Relaxed structures from a DFT study of Hf on Sc's site in ScAl7N8 (Cm)

They can include metastable forms and reference structures, such as a clean host or a free molecule. Learned potentials proposed many of the starting structures, and made any amorphous part.

A periodic cell (Al28HfN32Sc3, charge -1, net moment 2 μB), relaxed in DD-RSH-CAM:
64
Lattice="-5.0116 6.3218 5.4805 5.0116 6.3218 -5.4805 -5.0257 6.3218 -5.484" pbc="T T T"
Al 0.012 11.055 -8.225
N -0.652 9.488 -7.446
Al -2.535 9.485 -7.334
N -0.536 12.637 -7.262
Al -2.45 12.652 -7.302
Al -2.517 15.799 -7.312
Hf 4.856 6.483 -5.573
Al 0.012 6.323 -5.467
N 1.977 6.304 -5.458
N -3.011 9.499 -5.469
Sc -0.045 9.467 -5.515
N 2.019 9.49 -5.483
N -2.966 12.644 -5.476
Al -4.996 15.811 -5.456
N -3.046 15.802 -5.459
Al -2.496 7.887 -4.554
N -0.602 7.806 -4.498
Al 2.53 7.94 -4.541
N -5.604 10.935 -4.516
Al -2.473 11.077 -4.534
N -0.588 11.121 -4.519
Al -2.469 14.206 -4.528
N -5.608 14.303 -4.525
N -5.608 17.305 -4.504
N -5.659 8.033 -4.316
Al 0.01 4.81 -2.757
Al 0.041 11.013 -2.774
Al -5.017 14.248 -2.76
N -3.103 4.734 -2.725
N 1.928 4.772 -2.729
N -3.083 7.918 -2.715
Al 0.009 7.881 -2.734
N 1.911 7.893 -2.71
Al -5.013 11.021 -2.745
N -3.112 11.043 -2.731
N -3.115 14.241 -2.74
Al -4.987 7.928 -2.641
N -0.674 12.517 -2.048
N -0.555 3.268 -1.883
N -0.642 6.341 -1.928
N -5.646 9.496 -1.863
Al -2.532 12.659 -1.86
Al -2.439 3.149 -1.82
Al -2.523 6.318 -1.841
Al -2.449 9.491 -1.825
N -0.535 9.464 -1.826
N -5.558 12.645 -1.84
Al -7.482 12.658 -1.827
Al 0.028 3.059 -0.03
N -3.033 6.316 0.021
Sc -0.008 6.293 -0.002
N -2.961 9.483 0.001
N -8.015 12.642 -0.007
Al -4.993 6.318 0.069
Sc -5.031 9.485 0.06
Al -2.456 4.709 0.937
Al -2.463 7.914 0.934
Al -2.463 11.041 0.95
Al -7.52 11.091 0.941
N -5.599 7.808 1.033
N -5.628 11.179 0.973
N -3.061 7.896 2.73
N -3.065 4.74 2.751
Al -4.991 7.888 2.862

A periodic cell (Al28HfN32Sc3, charge -3), relaxed in DD-RSH-CAM:
64
Lattice="-5.0116 6.3218 5.4805 5.0116 6.3218 -5.4805 -5.0257 6.3218 -5.484" pbc="T T T"
Al -0.027 11.09 -8.193
N -0.611 9.503 -7.406
Al -2.495 9.481 -7.315
Al -2.447 12.654 -7.262
N -0.537 12.653 -7.195
N 1.906 6.332 -5.471
N 2.009 9.473 -5.505
Sc -0.069 9.523 -5.445
N -2.861 9.552 -5.439
N -2.942 12.653 -5.439
N -2.86 15.754 -5.439
Al -2.451 7.914 -4.575
N -5.54 10.897 -4.598
N -5.54 14.41 -4.597
N -0.562 7.805 -4.513
Al 2.485 7.907 -4.515
Al -2.398 11.114 -4.488
Al -2.398 14.192 -4.488
N -5.731 7.919 -4.381
N -0.511 11.177 -4.389
N -5.731 17.389 -4.383
N -3.135 4.767 -2.77
N -3.135 7.896 -2.769
Al -5.012 11.004 -2.814
Al -5.012 14.303 -2.814
Al -0.008 4.799 -2.745
N 1.897 4.771 -2.679
Al -5.038 7.895 -2.711
Al -0.008 7.865 -2.745
N 1.896 7.892 -2.679
N -3.127 11.046 -2.736
N -3.127 14.261 -2.736
Al 0.094 11.042 -2.519
N -0.797 12.653 -1.999
Al -2.497 3.193 -1.858
N -0.645 3.293 -1.912
Al -2.526 6.332 -1.874
N -0.651 6.332 -1.939
N -0.644 9.371 -1.912
N -5.622 9.482 -1.925
Al -2.496 9.471 -1.858
Al -7.407 12.654 -1.891
N -5.507 12.654 -1.907
Al -2.62 12.653 -1.852
Al -7.506 9.504 -1.834
Al 0.105 2.893 -0.116
Al 0.106 9.771 -0.117
N -2.973 6.332 -0.009
Sc 0.006 6.332 -0.009
Sc -5.081 9.462 0.036
N -3.002 9.513 -0.025
N -7.815 12.654 -0.031
Al -5.03 12.653 -0.019
Al -4.929 6.332 0.143
Al -2.394 4.689 0.882
Al -2.394 7.975 0.881
Al -7.463 11.071 0.905
Al -2.526 11.078 0.965
N -5.573 11.18 0.968
N -5.522 7.809 1.092
N -2.961 4.752 2.678
N -2.96 7.912 2.677
Al -4.917 7.943 2.963
Hf -4.928 6.335 5.287
